Relaxed structures from a DFT study of gaseous WH4; name: tungsten tetrahydride

They can include metastable forms and fragments. An ion may have rearranged or come apart. Learned potentials proposed many of the starting structures.

The neutral form of WH4 (4 H and 1 W atoms, triplet), relaxed in ωB97X-D3(BJ):
5
pbc="F F F"
W 0 0 0
H 0.32 -1.565 -0.603
H -1.67 0.158 0.314
H 0.474 1.163 -1.156
H 0.876 0.243 1.445

The cation of WH4 (4 H and 1 W atoms, charge +1, doublet), relaxed in ωB97X-D3(BJ):
5
pbc="F F F"
W 0 0 0
H 0.342 -1.54 -0.559
H -1.644 0.189 0.253
H 0.454 1.155 -1.124
H 0.848 0.196 1.43

The anion of WH4 (4 H and 1 W atoms, charge -1, quartet), relaxed in ωB97X-D3(BJ):
5
pbc="F F F"
W -0.003 -0.001 0
H -0.614 0.384 -1.631
H 0.734 -1.444 -0.743
H -1.073 -0.102 1.425
H 0.957 1.162 0.948
